Relaxed structures: Pm-3m NbIr3(100) on Fm-3m TaN(100)

5 cells of NbIr3(100) on 8 of TaN(100), with [02-1] along [001]; the film is strained by +1.0% and +1.0% in the plane and −0.5% along its normal. The learned potential PET-MAD placed the film on the substrate, for up to three pairs of terminations. DFT then relaxed up to 6 Å on each side of the interface, with the rest of the substrate held and the rest of the film rigid, and the same atoms of each slab alone.

The interface (45 Ir, 48 N, 15 Nb and 48 Ta atoms), relaxed in r2SCAN+rVV10:
156
Lattice="6.2063 6.2063 0 -6.2063 6.2063 0 0 0 38.4" pbc="T T F"
N -0.277 3.003 7.472
N 2.826 3.003 7.472
N -3.381 6.106 7.472
N -0.277 6.106 7.472
N 2.826 6.106 7.472
N 5.929 6.106 7.472
N -0.277 9.209 7.472
N 2.826 9.209 7.472
Ta 1.272 1.448 7.833
Ta -1.831 4.551 7.833
Ta 1.272 4.551 7.833
Ta 4.376 4.551 7.833
Ta -1.831 7.654 7.833
Ta 1.272 7.654 7.833
Ta 4.376 7.654 7.833
Ta 1.272 10.757 7.833
Ta -0.238 3.025 9.759
Ta 2.865 3.025 9.759
Ta -3.341 6.128 9.759
Ta -0.238 6.128 9.759
Ta 2.865 6.128 9.759
Ta 5.969 6.128 9.759
Ta -0.238 9.231 9.759
Ta 2.865 9.231 9.759
N 1.314 1.476 10.01
N -1.789 4.58 10.01
N 1.314 4.58 10.01
N 4.418 4.579 10.01
N -1.789 7.683 10.01
N 1.314 7.683 10.01
N 4.418 7.683 10.01
N 1.314 10.786 10.01
N -0.301 3.011 12.013
N 2.802 3.011 12.013
N -3.404 6.114 12.013
N -0.301 6.114 12.013
N 2.802 6.114 12.013
N 5.905 6.114 12.013
N -0.301 9.217 12.013
N 2.802 9.217 12.013
Ta 1.259 1.462 12.225
Ta -1.844 4.565 12.225
Ta 1.259 4.565 12.225
Ta 4.362 4.565 12.225
Ta -1.844 7.668 12.225
Ta 1.259 7.668 12.225
Ta 4.362 7.668 12.225
Ta 1.259 10.771 12.225
Ta -0.308 3.23 14.248
Ta 2.814 6.339 14.228
Ta -0.501 9.229 14.229
N 1.23 1.705 14.307
N -2.085 4.592 14.296
N 1.493 4.568 14.293
N 4.344 4.802 14.311
Ta -0.284 5.915 14.316
Ta -3.596 6.145 14.267
N -1.836 7.445 14.303
N 1.027 7.687 14.329
N 4.601 7.674 14.298
N 1.275 10.539 14.286
Ta -0.086 12.314 14.305
Ta 2.98 3.017 14.404
Ta 2.815 9.049 14.407
Ta 1.337 1.448 16.42
Ta -1.851 4.496 16.423
Ta 4.311 4.474 16.422
Ta 1.206 4.554 16.413
Ta 1.358 7.704 16.436
Ta 4.266 7.734 16.42
Ta -1.914 7.771 16.422
Ta 1.247 10.811 16.41
N -0.279 2.994 16.542
N -0.324 6.135 16.507
N 2.811 6.102 16.517
N 5.889 6.145 16.504
N -0.285 9.217 16.52
N -3.372 6.096 16.561
N 2.752 3.054 16.703
N 2.764 9.271 16.685
N 1.175 1.516 18.514
N -1.783 4.528 18.525
N 4.409 4.534 18.524
N 1.279 4.657 18.516
N -1.909 7.634 18.521
N 4.292 7.618 18.524
N 1.165 7.725 18.525
N 1.273 10.864 18.519
Ta -0.319 6.123 18.974
Ta 5.889 6.122 18.973
Ta -0.316 2.999 19.105
Ta -3.405 6.137 19.089
Ta 2.776 6.15 19.097
Ta -0.317 9.24 19.095
Ta 2.792 3.046 19.231
Ta 2.781 9.249 19.262
Ir -1.566 2.53 21.323
Ir 0.923 3.658 21.311
Ir -2.903 4.949 21.314
Ir 3.351 4.91 21.321
Ir -4.029 7.438 21.308
Ir 2.225 7.394 21.312
Ir -1.603 8.689 21.318
Ir 0.881 9.815 21.308
Ir -0.342 6.18 21.37
Ir 5.866 6.183 21.369
Ir 0.301 1.851 23.204
Nb 2.761 3.069 23.225
Nb -0.982 4.3 23.158
Nb -4.672 5.533 23.157
Ir 1.538 5.538 23.204
Ir -2.224 6.811 23.202
Nb 3.988 6.819 23.157
Nb 0.306 8.053 23.158
Ir 2.759 9.277 23.244
Ir -0.974 10.503 23.201
Ir -1.581 2.448 25.169
Ir 0.902 3.697 25.169
Ir -2.821 4.936 25.167
Ir 3.387 4.93 25.167
Ir -0.341 6.176 25.156
Ir 5.865 6.176 25.156
Ir -4.068 7.417 25.168
Ir 2.136 7.416 25.17
Ir -1.584 8.655 25.167
Ir 0.899 9.904 25.167
Nb 2.761 3.074 27.029
Nb -0.962 4.315 27.029
Nb -4.686 5.556 27.029
Nb 4.003 6.797 27.029
Nb 0.279 8.039 27.029
Ir 0.28 1.831 27.084
Ir 1.521 5.555 27.084
Ir -2.203 6.796 27.084
Ir 2.762 9.279 27.084
Ir -0.961 10.52 27.084
Ir -1.582 2.447 29.039
Ir 0.9 3.69 29.04
Ir -2.824 4.932 29.04
Ir 3.383 4.929 29.039
Ir -0.34 6.17 29.039
Ir 5.865 6.173 29.04
Ir -4.064 7.412 29.039
Ir 2.141 7.414 29.04
Ir -1.583 8.655 29.04
Ir 0.901 9.894 29.039
Ir 0.284 1.824 30.884
Nb 2.762 3.072 30.889
Nb -0.962 4.314 30.889
Ir 1.526 5.547 30.884
Nb -4.686 5.555 30.889
Ir -2.198 6.789 30.884
Nb 4.003 6.796 30.889
Nb 0.279 8.038 30.889
Ir 2.767 9.271 30.884
Ir -0.957 10.512 30.884

The strained slab of Pm-3m NbIr3(100) alone (45 Ir and 15 Nb atoms), relaxed in r2SCAN+rVV10:
60
Lattice="6.2063 6.2063 0 -6.2063 6.2063 0 0 0 23.04" pbc="T T F"
Ir -1.512 2.43 6.776
Ir 0.971 3.671 6.776
Ir -2.753 4.913 6.776
Ir 3.453 4.912 6.776
Ir -0.271 6.154 6.776
Ir 5.936 6.154 6.776
Ir -3.994 7.395 6.776
Ir 2.212 7.395 6.776
Ir -1.512 8.636 6.776
Ir 0.97 9.877 6.776
Nb 2.832 3.051 8.486
Nb -0.891 4.292 8.486
Nb -4.615 5.533 8.486
Nb 4.074 6.774 8.486
Nb 0.35 8.016 8.486
Ir 0.35 1.81 8.605
Ir 1.591 5.534 8.605
Ir -2.133 6.775 8.605
Ir 2.832 9.258 8.605
Ir -0.892 10.499 8.605
Ir -1.512 2.43 10.541
Ir 0.97 3.671 10.541
Ir -2.753 4.913 10.541
Ir 3.453 4.913 10.541
Ir -0.271 6.154 10.541
Ir 5.936 6.154 10.541
Ir -3.994 7.395 10.541
Ir 2.212 7.395 10.541
Ir -1.512 8.637 10.541
Ir 0.97 9.878 10.541
Nb 2.832 3.052 12.404
Nb -0.892 4.293 12.404
Nb -4.616 5.534 12.404
Nb 4.073 6.776 12.404
Nb 0.349 8.017 12.404
Ir 0.35 1.809 12.458
Ir 1.592 5.533 12.458
Ir -2.132 6.775 12.458
Ir 2.833 9.257 12.458
Ir -0.891 10.498 12.458
Ir -1.511 2.425 14.413
Ir 0.97 3.669 14.414
Ir -2.753 4.91 14.414
Ir 3.454 4.907 14.413
Ir -0.27 6.149 14.413
Ir 5.935 6.151 14.414
Ir -3.994 7.39 14.413
Ir 2.212 7.392 14.414
Ir -1.512 8.634 14.414
Ir 0.971 9.873 14.413
Ir 0.355 1.802 16.259
Nb 2.833 3.051 16.263
Nb -0.891 4.292 16.263
Nb -4.615 5.533 16.263
Ir 1.596 5.526 16.259
Ir -2.128 6.767 16.259
Nb 4.074 6.775 16.263
Nb 0.35 8.016 16.263
Ir 2.837 9.249 16.259
Ir -0.886 10.491 16.259

The interface (45 Ir, 48 N, 15 Nb and 48 Ta atoms), relaxed in r2SCAN+rVV10:
156
Lattice="6.2063 6.2063 0 -6.2063 6.2063 0 0 0 38.4" pbc="T T F"
N -0.277 3.003 7.453
N 2.826 3.003 7.453
N -3.381 6.106 7.453
N -0.277 6.106 7.453
N 2.826 6.106 7.453
N 5.929 6.106 7.453
N -0.277 9.209 7.453
N 2.826 9.209 7.453
Ta 1.272 1.448 7.814
Ta -1.831 4.551 7.814
Ta 1.272 4.551 7.814
Ta 4.376 4.551 7.814
Ta -1.831 7.654 7.814
Ta 1.272 7.654 7.814
Ta 4.376 7.654 7.814
Ta 1.272 10.757 7.814
Ta -0.238 3.025 9.74
Ta 2.865 3.025 9.74
Ta -3.341 6.128 9.74
Ta -0.238 6.128 9.74
Ta 2.865 6.128 9.74
Ta 5.969 6.128 9.74
Ta -0.238 9.231 9.74
Ta 2.865 9.231 9.74
N 1.314 1.476 9.991
N -1.789 4.58 9.991
N 1.314 4.58 9.991
N 4.418 4.579 9.991
N -1.789 7.683 9.991
N 1.314 7.683 9.991
N 4.418 7.683 9.991
N 1.314 10.786 9.991
N -0.301 3.011 11.994
N 2.802 3.011 11.994
N -3.404 6.114 11.994
N -0.301 6.114 11.994
N 2.802 6.114 11.994
N 5.905 6.114 11.994
N -0.301 9.217 11.994
N 2.802 9.217 11.994
Ta 1.259 1.462 12.206
Ta -1.844 4.565 12.206
Ta 1.259 4.565 12.206
Ta 4.362 4.565 12.206
Ta -1.844 7.668 12.206
Ta 1.259 7.668 12.206
Ta 4.362 7.668 12.206
Ta 1.259 10.771 12.206
Ta 2.81 5.927 14.247
N 1.282 1.708 14.27
Ta -0.483 3.02 14.277
Ta 2.835 3.217 14.261
N 1.041 4.554 14.294
N -1.817 4.814 14.333
Ta -3.579 6.118 14.281
Ta 6.129 6.144 14.255
Ta -0.263 6.32 14.278
N 4.354 7.447 14.275
N -2.06 7.659 14.284
N 1.508 7.7 14.27
Ta -0.287 9.027 14.254
Ta 3.018 9.247 14.3
N 1.251 10.554 14.282
N -1.597 10.798 14.255
Ta 4.288 4.534 16.34
Ta 1.232 1.401 16.372
Ta -1.872 4.501 16.436
Ta 1.359 4.602 16.393
Ta -1.736 7.729 16.385
Ta 1.191 7.651 16.374
Ta 4.389 7.774 16.38
Ta 1.309 10.881 16.386
N 2.785 2.973 16.526
N -0.249 3.068 16.531
N -0.314 6.082 16.538
N 5.873 6.103 16.514
N -3.336 6.175 16.544
N 2.851 6.173 16.507
N 2.768 9.208 16.544
N -0.234 9.286 16.526
N 4.365 4.566 18.404
N 1.251 1.465 18.484
N 1.25 4.543 18.487
N -1.801 7.675 18.48
N 1.257 7.66 18.486
N 4.357 7.699 18.473
N 1.281 10.815 18.482
N -1.847 4.562 18.808
Ta 2.919 2.967 18.973
Ta 2.77 6.007 18.963
Ta -3.511 6.152 19.046
Ta 5.817 6.166 18.963
Ta -0.229 9.326 18.963
Ta -0.183 2.995 19.062
Ta -0.27 6.237 19.056
Ta 2.795 9.102 19.054
Nb -1.851 4.567 21.268
Ir 4.356 4.57 21.263
Ir -0.584 2.089 21.371
Nb -5.534 5.77 21.442
Ir 0.631 5.832 21.368
Ir -3.111 7.047 21.364
Nb 3.155 7.085 21.448
Nb -0.644 8.258 21.443
Ir 1.878 9.506 21.366
Nb 1.843 3.363 21.45
Ir 1.256 1.463 23.26
Ir -2.462 2.733 23.253
Ir -0.015 3.953 23.254
Ir -3.682 5.181 23.252
Ir 2.531 5.206 23.258
Ir -1.234 6.402 23.252
Ir 4.998 6.394 23.257
Ir 1.255 7.671 23.263
Ir -2.486 8.944 23.257
Ir -0.02 10.135 23.256
Ir -0.605 2.084 25.204
Nb 1.878 3.326 25.249
Nb -1.848 4.568 25.25
Ir 4.359 4.567 25.219
Nb -5.573 5.808 25.25
Ir 0.635 5.81 25.204
Ir -3.09 7.05 25.204
Nb 3.118 7.048 25.249
Nb -0.606 8.293 25.249
Ir 1.875 9.531 25.204
Ir 1.255 1.464 27.12
Ir -2.469 2.705 27.12
Ir 0.014 3.947 27.12
Ir -3.71 5.188 27.12
Ir 2.496 5.188 27.12
Ir -1.227 6.429 27.12
Ir 4.979 6.43 27.12
Ir 1.255 7.671 27.12
Ir -2.468 8.912 27.12
Ir 0.014 10.153 27.12
Ir -0.606 2.084 29.089
Ir 4.359 4.567 29.089
Ir 0.636 5.808 29.089
Ir -3.088 7.049 29.089
Ir 1.877 9.532 29.089
Nb 1.879 3.327 29.155
Nb -1.845 4.569 29.155
Nb -5.569 5.81 29.155
Nb 3.12 7.051 29.155
Nb -0.604 8.292 29.155
Ir 1.259 1.465 30.895
Ir -2.465 2.707 30.895
Ir 0.018 3.944 30.893
Ir -3.706 5.185 30.893
Ir 2.5 5.189 30.895
Ir -1.224 6.43 30.895
Ir 4.983 6.426 30.893
Ir 1.259 7.668 30.893
Ir -2.464 8.909 30.893
Ir 0.018 10.154 30.895

The strained slab of Pm-3m NbIr3(100) alone (45 Ir and 15 Nb atoms), relaxed in r2SCAN+rVV10:
60
Lattice="6.2063 6.2063 0 -6.2063 6.2063 0 0 0 23.04" pbc="T T F"
Ir -0.61 2.096 6.806
Nb 1.87 3.341 6.753
Nb -1.854 4.582 6.753
Ir 4.355 4.579 6.806
Nb -5.578 5.823 6.753
Ir 0.631 5.82 6.806
Ir -3.093 7.062 6.806
Nb 3.111 7.064 6.753
Nb -0.612 8.306 6.753
Ir 1.872 9.544 6.806
Ir 1.251 1.477 8.632
Ir -2.473 2.718 8.632
Ir 0.009 3.959 8.632
Ir -3.715 5.201 8.632
Ir 2.492 5.201 8.632
Ir -1.232 6.442 8.632
Ir 4.974 6.442 8.632
Ir 1.25 7.683 8.632
Ir -2.473 8.924 8.632
Ir 0.009 10.166 8.632
Ir -0.611 2.098 10.585
Nb 1.871 3.339 10.616
Nb -1.853 4.58 10.616
Ir 4.354 4.58 10.585
Nb -5.577 5.822 10.616
Ir 0.63 5.822 10.585
Ir -3.094 7.063 10.585
Nb 3.112 7.063 10.616
Nb -0.611 8.304 10.616
Ir 1.871 9.545 10.585
Ir 1.25 1.477 12.492
Ir -2.474 2.718 12.492
Ir 0.009 3.96 12.491
Ir -3.715 5.201 12.491
Ir 2.491 5.2 12.492
Ir -1.233 6.442 12.492
Ir 4.974 6.442 12.491
Ir 1.25 7.684 12.491
Ir -2.474 8.925 12.491
Ir 0.009 10.165 12.492
Ir -0.611 2.097 14.46
Nb 1.874 3.34 14.527
Nb -1.85 4.581 14.527
Ir 4.354 4.58 14.46
Nb -5.574 5.823 14.527
Ir 0.631 5.821 14.46
Ir -3.093 7.062 14.46
Nb 3.115 7.064 14.527
Nb -0.609 8.305 14.527
Ir 1.872 9.545 14.46
Ir 1.254 1.478 16.266
Ir -2.47 2.719 16.266
Ir 0.013 3.957 16.265
Ir -3.711 5.198 16.265
Ir 2.495 5.202 16.266
Ir -1.229 6.443 16.266
Ir 4.978 6.439 16.265
Ir 1.254 7.681 16.265
Ir -2.47 8.922 16.265
Ir 0.012 10.167 16.266
